Relaxed structures from a DFT study of these cases:
- the reaction Ni* + NH3(g) → Ni(NH3)* at the added Ni atom (originally bonded to 4 Cl) on NiCl2(10-14) with one added NiCl2 unit
- the reaction Ni(NH3)* + 2 Cl* → NiCl2(NH3)(g) at the added Ni atom (originally bonded to 4 Cl) on NiCl2(10-14) with one added NiCl2 unit
- the reaction Ni* + 2 Cl* → NiCl2(g) at the added Ni atom (originally bonded to 4 Cl) on NiCl2(10-14) with one added NiCl2 unit
- the reaction Ni* + 2 Cl* + NH3(g) → NiCl2(NH3)(g) at the added Ni atom (originally bonded to 4 Cl) on NiCl2(10-14) with one added NiCl2 unit
- the etch reaction NiCl2(s) + NH3(g) → NiCl2(NH3)(g) of bulk NiCl2 (R-3m)
- the added Ni atom (originally bonded to 4 Cl) carrying 1 NH3 on NiCl2(10-14) with one added NiCl2 unit

They can include metastable forms and reference structures, such as a clean host or a free molecule. Learned potentials proposed many of the starting structures, and made any amorphous part.

A slab (Cl50H3NNi25, net moment 50 μB), relaxed in r2SCAN+rVV10 with the first 18 atoms held:
79
Lattice="12.4831 0 0 -4.6805 11.5724 0 0 0 30" pbc="T T F"
Cl 9.55 1.821 6
Cl 6.689 3.749 6
Cl 3.828 5.678 6
Cl 0.968 7.607 6
Cl -1.893 9.536 6
Cl 7.73 11.464 6
Cl 4.924 1.132 6.312
Cl 2.064 3.06 6.312
Cl -0.797 4.989 6.312
Cl 8.825 6.918 6.312
Cl 5.965 8.847 6.312
Cl 3.104 10.775 6.312
Ni 7.295 1.563 6.384
Ni 4.435 3.492 6.384
Ni 1.574 5.42 6.384
Ni -1.287 7.349 6.384
Ni 8.336 9.278 6.384
Ni 5.475 11.207 6.384
Ni 4.863 1.033 8.728
Cl 7.221 1.45 8.704
Cl -0.352 2.578 8.742
Ni 2.003 2.968 8.713
Cl 4.362 3.379 8.701
Cl 9.276 4.503 8.742
Ni -0.854 4.906 8.71
Cl 1.501 5.314 8.701
Cl 6.423 6.431 8.745
Ni 8.77 6.835 8.71
Cl -1.356 7.246 8.703
Ni 5.903 8.758 8.718
Cl 8.266 9.172 8.702
Ni 3.038 10.681 8.731
Cl 5.4 11.096 8.702
Cl 2.515 0.64 8.753
Cl 3.554 8.358 8.763
Cl 0.693 10.28 8.78
Cl 0.091 0.183 11.133
Ni 2.463 0.582 11.148
Cl 4.815 0.979 11.119
Ni -0.397 2.511 11.127
Cl 1.947 2.911 11.095
Ni 9.232 4.437 11.121
Cl -0.912 4.835 11.102
Cl 4.047 5.943 11.135
Ni 6.381 6.363 11.131
Cl 8.725 6.757 11.104
Cl 5.868 8.686 11.108
Cl 3.009 10.615 11.124
Cl 9.72 2.103 11.158
Cl 6.885 4.018 11.155
Cl 1.177 7.882 11.234
Ni 3.516 8.286 11.164
Cl -1.711 9.833 11.237
Ni 0.648 10.21 11.193
Ni 0.003 0.06 13.441
Ni 3.938 5.798 13.437
Cl 2.343 0.56 13.547
Ni 9.65 1.965 13.468
Cl -0.485 2.421 13.549
Ni 6.787 3.887 13.461
Cl 9.168 4.347 13.578
Cl 6.331 6.243 13.565
Cl -1.242 7.427 13.621
Cl 3.51 8.151 13.577
Ni -1.796 9.817 13.649
Cl 0.606 10.13 13.564
Cl 1.693 5.477 13.654
Ni 1.155 7.754 13.653
Cl 8.365 9.414 13.684
Cl 4.55 3.617 13.844
Cl 7.404 1.715 13.865
Cl 5.561 11.358 13.853
H 9.292 6.13 15.563
H 8.834 7.695 15.671
Ni -1.184 7.69 15.901
Cl -1.754 9.859 16.024
N 9.432 6.986 16.098
Cl 1.012 7.708 16.063
H 9.087 6.827 17.039

A slab (Cl50H3NNi25, net moment 50 μB), relaxed in r2SCAN+rVV10 with the first 18 atoms held:
79
Lattice="12.4831 0 0 -4.6805 11.5724 0 0 0 30" pbc="T T F"
Cl 9.55 1.821 6
Cl 6.689 3.749 6
Cl 3.828 5.678 6
Cl 0.968 7.607 6
Cl -1.893 9.536 6
Cl 7.73 11.464 6
Cl 4.924 1.132 6.312
Cl 2.064 3.06 6.312
Cl -0.797 4.989 6.312
Cl 8.825 6.918 6.312
Cl 5.965 8.847 6.312
Cl 3.104 10.775 6.312
Ni 7.295 1.563 6.384
Ni 4.435 3.492 6.384
Ni 1.574 5.42 6.384
Ni -1.287 7.349 6.384
Ni 8.336 9.278 6.384
Ni 5.475 11.207 6.384
Ni 4.866 1.045 8.715
Cl 7.225 1.456 8.702
Ni 1.999 2.97 8.723
Cl 4.36 3.384 8.7
Ni -0.86 4.897 8.731
Cl 1.5 5.31 8.702
Cl 6.411 6.429 8.745
Ni 8.764 6.822 8.72
Cl -1.361 7.238 8.702
Cl 3.554 8.359 8.746
Ni 5.906 8.759 8.715
Cl 8.261 9.167 8.7
Cl 0.696 10.285 8.748
Ni 3.046 10.69 8.713
Cl 5.403 11.099 8.702
Cl 2.52 0.643 8.751
Cl -0.348 2.573 8.771
Cl 9.278 4.494 8.767
Cl 0.136 0.162 11.15
Ni 2.478 0.577 11.144
Cl 4.826 0.971 11.105
Cl 1.97 2.903 11.11
Cl 6.853 4.027 11.149
Cl -0.902 4.837 11.127
Ni 6.362 6.364 11.133
Cl 8.708 6.763 11.106
Ni 3.507 8.292 11.133
Cl 5.853 8.688 11.105
Ni 0.652 10.217 11.131
Cl 2.998 10.616 11.104
Cl 9.749 2.106 11.249
Ni -0.39 2.504 11.175
Ni 9.226 4.425 11.168
Cl 3.998 5.959 11.153
Cl 1.151 7.879 11.153
Cl -1.698 9.804 11.167
Ni 0.067 0.049 13.465
Ni 6.762 3.948 13.467
Ni 3.922 5.836 13.468
Ni 1.064 7.75 13.463
Ni -1.783 9.697 13.486
Cl 2.435 0.476 13.557
Cl -0.385 2.396 13.57
Cl 9.1 4.376 13.553
Cl 6.282 6.289 13.551
Cl 3.434 8.206 13.561
Cl 0.602 10.124 13.563
Cl 7.31 1.663 13.679
Ni 9.722 2.018 13.683
Cl 5.604 11.296 13.682
Cl 4.524 3.658 13.831
Cl 1.671 5.573 13.846
Cl -1.179 7.508 13.859
Cl 8.455 9.432 13.86
H 2.412 10.525 15.43
H 4.03 10.803 15.502
Ni 7.459 1.398 16.006
Cl 9.608 2.122 16.015
N 3.139 11.002 15.957
H 3.16 10.597 16.888
Cl 5.602 1.768 16.977

A slab (Cl50H3NNi25, net moment 50 μB), relaxed in r2SCAN+rVV10 with the first 18 atoms held:
79
Lattice="12.4831 0 0 -4.6805 11.5724 0 0 0 30" pbc="T T F"
Cl 9.55 1.821 6
Cl 6.689 3.749 6
Cl 3.828 5.678 6
Cl 0.968 7.607 6
Cl -1.893 9.536 6
Cl 7.73 11.464 6
Cl 4.924 1.132 6.312
Cl 2.064 3.06 6.312
Cl -0.797 4.989 6.312
Cl 8.825 6.918 6.312
Cl 5.965 8.847 6.312
Cl 3.104 10.775 6.312
Ni 7.295 1.563 6.384
Ni 4.435 3.492 6.384
Ni 1.574 5.42 6.384
Ni -1.287 7.349 6.384
Ni 8.336 9.278 6.384
Ni 5.475 11.207 6.384
Cl 2.519 0.643 8.749
Ni 4.87 1.048 8.715
Cl 7.228 1.459 8.702
Ni 2.003 2.976 8.715
Cl 4.366 3.386 8.7
Ni -0.855 4.909 8.73
Cl 1.503 5.319 8.703
Ni 8.772 6.832 8.724
Cl -1.356 7.25 8.704
Ni 5.908 8.762 8.71
Cl 8.269 9.174 8.7
Ni 3.047 10.691 8.714
Cl 5.404 11.105 8.702
Cl -0.351 2.581 8.768
Cl 9.284 4.509 8.776
Cl 6.422 6.433 8.753
Cl 3.554 8.36 8.75
Cl 0.694 10.289 8.759
Cl 0.131 0.154 11.145
Ni 2.485 0.585 11.13
Cl 4.827 0.982 11.102
Cl 1.965 2.906 11.101
Cl -0.894 4.85 11.13
Ni 6.372 6.367 11.141
Cl 8.722 6.777 11.119
Ni 3.51 8.29 11.135
Cl 5.864 8.691 11.097
Ni 0.657 10.228 11.148
Cl 3.003 10.622 11.099
Cl 9.743 2.129 11.245
Ni -0.396 2.513 11.157
Cl 6.872 4.042 11.159
Ni 9.237 4.444 11.182
Cl 4.013 5.952 11.158
Cl 1.149 7.889 11.19
Cl -1.708 9.813 11.195
Ni 0.087 0.085 13.447
Cl -0.396 2.38 13.544
Ni 6.786 3.909 13.471
Ni 3.939 5.853 13.476
Ni 1.107 7.814 13.517
Cl 3.477 8.217 13.534
Ni -1.726 9.742 13.516
Cl 2.444 0.514 13.551
Cl 9.139 4.387 13.59
Cl 6.304 6.288 13.557
Cl 0.621 10.17 13.554
Cl 5.555 11.242 13.585
Cl 7.343 1.703 13.721
Ni 9.665 2.044 13.68
Cl 4.532 3.668 13.86
Cl 1.691 5.618 13.887
Cl -1.152 7.566 13.927
Cl 8.467 9.496 13.966
Ni 4.644 11.218 15.743
Cl 9.856 1.832 16.015
H 6.858 9.875 16.003
Cl 2.948 10.201 16.57
N 6.167 10.253 16.648
H 5.767 9.477 17.167
H 6.654 10.85 17.31

A slab (Cl50H3NNi25, net moment 50 μB), relaxed in r2SCAN+rVV10 with the first 18 atoms held:
79
Lattice="12.4831 0 0 -4.6805 11.5724 0 0 0 30" pbc="T T F"
Cl 9.55 1.821 6
Cl 6.689 3.749 6
Cl 3.828 5.678 6
Cl 0.968 7.607 6
Cl -1.893 9.536 6
Cl 7.73 11.464 6
Cl 4.924 1.132 6.312
Cl 2.064 3.06 6.312
Cl -0.797 4.989 6.312
Cl 8.825 6.918 6.312
Cl 5.965 8.847 6.312
Cl 3.104 10.775 6.312
Ni 7.295 1.563 6.384
Ni 4.435 3.492 6.384
Ni 1.574 5.42 6.384
Ni -1.287 7.349 6.384
Ni 8.336 9.278 6.384
Ni 5.475 11.207 6.384
Ni 4.864 1.034 8.727
Cl 7.222 1.452 8.704
Cl -0.352 2.578 8.741
Ni 2.004 2.97 8.711
Cl 4.361 3.379 8.7
Cl 9.276 4.501 8.74
Ni -0.855 4.908 8.709
Cl 1.501 5.316 8.701
Cl 6.421 6.432 8.744
Ni 8.77 6.836 8.708
Cl -1.354 7.247 8.703
Ni 5.903 8.76 8.718
Cl 8.264 9.173 8.702
Ni 3.038 10.682 8.729
Cl 5.401 11.095 8.702
Cl 2.513 0.639 8.754
Cl 3.555 8.359 8.764
Cl 0.693 10.282 8.78
Cl 0.088 0.184 11.13
Ni 2.462 0.583 11.147
Cl 4.813 0.983 11.118
Ni -0.399 2.511 11.127
Cl 1.947 2.911 11.094
Ni 9.231 4.436 11.12
Cl -0.911 4.834 11.1
Cl 4.045 5.942 11.133
Ni 6.381 6.362 11.129
Cl 8.724 6.758 11.1
Cl 5.868 8.685 11.108
Cl 3.01 10.616 11.122
Cl 9.718 2.101 11.155
Cl 6.883 4.018 11.151
Cl 1.179 7.882 11.234
Ni 3.515 8.287 11.165
Cl -1.713 9.836 11.235
Ni 0.647 10.21 11.192
Ni 0.001 0.064 13.44
Ni 3.939 5.797 13.438
Cl 2.339 0.563 13.544
Ni 9.65 1.965 13.465
Cl -0.486 2.421 13.549
Ni 6.788 3.887 13.458
Cl 9.168 4.348 13.575
Cl 6.33 6.242 13.564
Cl -1.244 7.426 13.615
Cl 3.513 8.15 13.576
Ni -1.795 9.82 13.648
Cl 0.605 10.132 13.56
Cl 1.696 5.473 13.654
Ni 1.153 7.752 13.653
Cl 8.363 9.419 13.683
Cl 4.549 3.616 13.838
Cl 5.56 11.357 13.848
Cl 7.404 1.715 13.865
H 9.282 6.123 15.584
H 8.832 7.694 15.623
Ni -1.192 7.691 15.897
Cl -1.753 9.863 16.023
N 9.42 6.998 16.086
Cl 1.003 7.707 16.061
H 9.059 6.88 17.028
